Relaxed point defects in In2Cr3O12 (Ia-3d)

Each is one defect in a periodic cell, named by the atoms that it adds and removes. Nearby atoms may have rearranged, and its site needn't be the most stable one. Unless it was free, the lattice is the bulk crystal's, which may come from another functional.

One interstitial Ag atom (AgCr12In8O48, net moment 1 μB), relaxed in r2SCAN with the lattice free:
69
Lattice="-6.2871 -6.3562 6.2778 6.2871 -6.3569 -6.2779 6.3894 -6.3565 6.38" pbc="T T T"
O 5.633 -5.751 -4.283
O 3.731 -7.546 -3.653
In 3.138 -9.54 -3.106
Cr 4.679 -6.338 -3.081
In 9.449 -9.539 -3.036
O 3.685 -5.145 -2.453
O 5.672 -6.915 -1.911
O 8.889 -10.208 -1.093
O 3.746 -8.996 -1.141
O 1.943 -6.991 -0.537
Cr 3.142 -8.018 0.041
Ag 3.141 -4.823 0.041
In 12.637 -12.714 0.132
Cr 9.48 -11.176 0.092
In 6.321 -6.39 0.073
O 4.34 -6.991 0.62
O 0.63 -4.392 0.571
O -0.557 -1.997 0.62
O 8.294 -12.146 0.673
O 5.774 -10.749 0.689
O 6.912 -8.357 0.673
O 2.538 -8.997 1.223
O 10.072 -10.207 1.277
Cr 6.338 -9.545 1.649
Cr 0.017 -3.206 1.565
O 5.685 -13.306 2.014
O 0.612 -6.915 1.994
O 2.599 -5.145 2.534
O -1.183 -3.793 2.507
O 7.528 -10.099 2.636
O 5.135 -8.97 2.597
O 1.193 -2.642 2.557
O 3.777 -11.529 2.666
Cr 4.737 -12.733 3.222
In 3.146 -9.539 3.189
In 9.512 -9.538 3.22
Cr 1.605 -6.338 3.164
O 2.553 -7.545 3.736
O 5.146 -16.456 3.826
O 3.756 -13.923 3.792
O -1.196 -8.998 3.803
O 7.539 -15.326 3.866
O 1.18 -10.149 3.854
O 5.724 -12.182 4.409
O 0.651 -5.75 4.365
Cr 6.335 -15.901 4.814
Cr -0.021 -9.562 4.795
O -3.706 -8.922 5.129
O 3.742 -10.128 5.168
O 0.553 -8.353 5.741
O 6.899 -17.105 5.774
O 5.761 -14.714 5.79
O 1.99 -12.065 5.813
O -0.634 -10.748 5.789
O -1.955 -6.952 5.751
O 4.379 -5.789 5.79
Cr -3.145 -7.915 6.319
In 0.037 -6.356 6.33
In 6.352 -12.747 6.391
Cr 3.193 -11.097 6.37
O 4.395 -12.065 6.928
O -4.336 -6.952 6.888
O -2.584 -8.923 7.509
O 2.645 -10.128 7.572
O 0.662 -12.181 8.332
O 2.629 -13.922 8.948
Cr 1.649 -12.733 9.518
O 2.609 -11.529 10.075
O 0.701 -13.306 10.726
